Relaxed structures: Bi(0001) on TiC(001) (rock salt structure)

The metal film is strained to fit the substrate, and the learned potential PET-MAD placed it. DFT then relaxed the substrate's upper half and the film's two nearest planes, with the rest of the film rigid.

The strained film alone (36 Bi atoms), relaxed in r2SCAN+rVV10:
36
Lattice="-9.1659 0 0 -3.0553 -12.2212 0 0 0 29.8613" pbc="T T F"
Bi -5.854 -6.706 14.743
Bi -3.306 -2.597 14.737
Bi -8.376 -10.77 14.784
Bi -3.827 -10.758 14.783
Bi -10.452 -6.724 14.772
Bi -7.88 -2.607 14.753
Bi -6.138 -12.177 16.338
Bi -10.733 -12.141 16.326
Bi -8.18 -8.074 16.324
Bi -3.642 -8.069 16.334
Bi -5.631 -3.998 16.299
Bi -1.059 -4.002 16.294
Bi -10.445 -9.464 18.681
Bi -5.862 -9.464 18.681
Bi -7.899 -5.391 18.681
Bi -3.316 -5.391 18.681
Bi -5.353 -1.317 18.681
Bi -0.77 -1.317 18.681
Bi -8.239 -10.822 20.294
Bi -3.656 -10.822 20.294
Bi -10.275 -6.749 20.294
Bi -5.693 -6.749 20.294
Bi -7.729 -2.675 20.294
Bi -3.146 -2.675 20.294
Bi -10.615 -12.18 22.692
Bi -6.032 -12.18 22.692
Bi -8.069 -8.107 22.692
Bi -3.486 -8.107 22.692
Bi -10.106 -4.033 22.692
Bi -5.523 -4.033 22.692
Bi -10.445 -9.464 24.305
Bi -5.862 -9.464 24.305
Bi -7.899 -5.391 24.305
Bi -3.316 -5.391 24.305
Bi -5.353 -1.317 24.305
Bi -0.77 -1.317 24.305

The substrate's slab alone (48 C and 48 Ti atoms), relaxed in r2SCAN+rVV10:
96
Lattice="-9.1659 0 0 -3.0553 -12.2212 0 0 0 29.8613" pbc="T T F"
C -10.693 -10.695 5.5
C -7.638 -10.695 5.5
C -4.583 -10.695 5.5
C -10.693 -7.639 5.5
C -7.638 -7.639 5.5
C -4.583 -7.639 5.5
C -7.638 -4.584 5.5
C -4.583 -4.584 5.5
C -1.527 -4.584 5.5
C -7.638 -1.529 5.5
C -4.583 -1.529 5.5
C -1.527 -1.529 5.5
Ti -9.165 -9.166 5.599
Ti -6.11 -9.166 5.599
Ti -3.055 -9.166 5.599
Ti -9.165 -6.111 5.599
Ti -6.11 -6.111 5.599
Ti -3.055 -6.111 5.599
Ti -9.165 -3.056 5.599
Ti -6.11 -3.056 5.599
Ti -3.055 -3.056 5.599
Ti -6.11 0 5.599
Ti -3.055 0 5.599
Ti 0 0 5.599
Ti -10.694 -10.693 7.687
Ti -7.638 -10.693 7.687
Ti -4.583 -10.693 7.687
C -9.166 -9.166 7.687
C -6.111 -9.166 7.687
C -3.055 -9.166 7.687
Ti -10.693 -7.638 7.687
Ti -7.638 -7.638 7.687
Ti -4.583 -7.638 7.687
C -9.166 -6.111 7.687
C -6.111 -6.111 7.687
C -3.055 -6.111 7.687
Ti -7.638 -4.583 7.687
Ti -4.583 -4.583 7.687
Ti -1.528 -4.583 7.687
C -9.166 -3.055 7.687
C -6.111 -3.055 7.687
C -3.055 -3.055 7.687
Ti -7.638 -1.528 7.687
Ti -4.583 -1.528 7.687
Ti -1.528 -1.528 7.687
C -6.111 0 7.687
C -3.055 0 7.687
C 0 0 7.687
C -10.694 -10.694 9.841
C -7.638 -10.694 9.841
C -4.583 -10.694 9.841
Ti -9.166 -9.166 9.824
Ti -6.111 -9.166 9.824
Ti -3.055 -9.166 9.824
C -10.694 -7.638 9.841
C -7.638 -7.638 9.841
C -4.583 -7.638 9.841
Ti -9.166 -6.111 9.824
Ti -6.111 -6.111 9.824
Ti -3.055 -6.111 9.824
C -7.638 -4.583 9.841
C -4.583 -4.583 9.841
C -1.528 -4.583 9.841
Ti -9.166 -3.055 9.824
Ti -6.111 -3.055 9.824
Ti -3.055 -3.055 9.824
C -7.638 -1.528 9.841
C -4.583 -1.528 9.841
C -1.528 -1.528 9.841
Ti -6.111 0 9.824
Ti -3.055 0 9.824
Ti 0 0 9.824
Ti -10.693 -10.693 11.924
Ti -7.638 -10.693 11.924
Ti -4.583 -10.693 11.924
Ti -10.693 -7.638 11.924
Ti -7.638 -7.638 11.924
Ti -4.583 -7.638 11.924
Ti -7.638 -4.583 11.924
Ti -4.583 -4.583 11.924
Ti -1.528 -4.583 11.924
Ti -7.638 -1.527 11.924
Ti -4.583 -1.527 11.924
Ti -1.528 -1.527 11.924
C -9.166 -9.165 12.027
C -6.111 -9.165 12.027
C -3.056 -9.165 12.027
C -9.166 -6.11 12.027
C -6.111 -6.11 12.027
C -3.056 -6.11 12.027
C -9.166 -3.055 12.027
C -6.111 -3.055 12.027
C -3.056 -3.055 12.027
C -6.111 0.001 12.027
C -3.056 0.001 12.027
C 0 0.001 12.027

The strained film alone (36 Bi atoms), relaxed in r2SCAN+rVV10:
36
Lattice="-9.1659 0 0 -3.0553 -12.2212 0 0 0 29.8613" pbc="T T F"
Bi -8.27 -10.957 14.389
Bi -3.687 -10.957 14.389
Bi -10.306 -6.883 14.389
Bi -5.723 -6.883 14.389
Bi -7.76 -2.809 14.389
Bi -3.177 -2.809 14.389
Bi -8.059 -8.264 15.949
Bi -3.476 -8.264 15.949
Bi -10.096 -4.191 15.949
Bi -5.513 -4.191 15.949
Bi -7.55 -0.117 15.949
Bi -2.967 -0.117 15.949
Bi -10.314 -9.666 18.341
Bi -5.731 -9.666 18.341
Bi -7.768 -5.593 18.341
Bi -3.185 -5.593 18.341
Bi -5.222 -1.519 18.341
Bi -0.639 -1.519 18.341
Bi -8.108 -11.024 19.954
Bi -3.525 -11.024 19.954
Bi -10.145 -6.951 19.954
Bi -5.562 -6.951 19.954
Bi -7.599 -2.877 19.954
Bi -3.016 -2.877 19.954
Bi -7.938 -8.309 22.352
Bi -3.355 -8.309 22.352
Bi -9.975 -4.235 22.352
Bi -5.392 -4.235 22.352
Bi -7.429 -0.161 22.352
Bi -2.846 -0.161 22.352
Bi -10.314 -9.666 23.965
Bi -5.731 -9.666 23.965
Bi -7.768 -5.593 23.965
Bi -3.185 -5.593 23.965
Bi -5.222 -1.519 23.965
Bi -0.639 -1.519 23.965
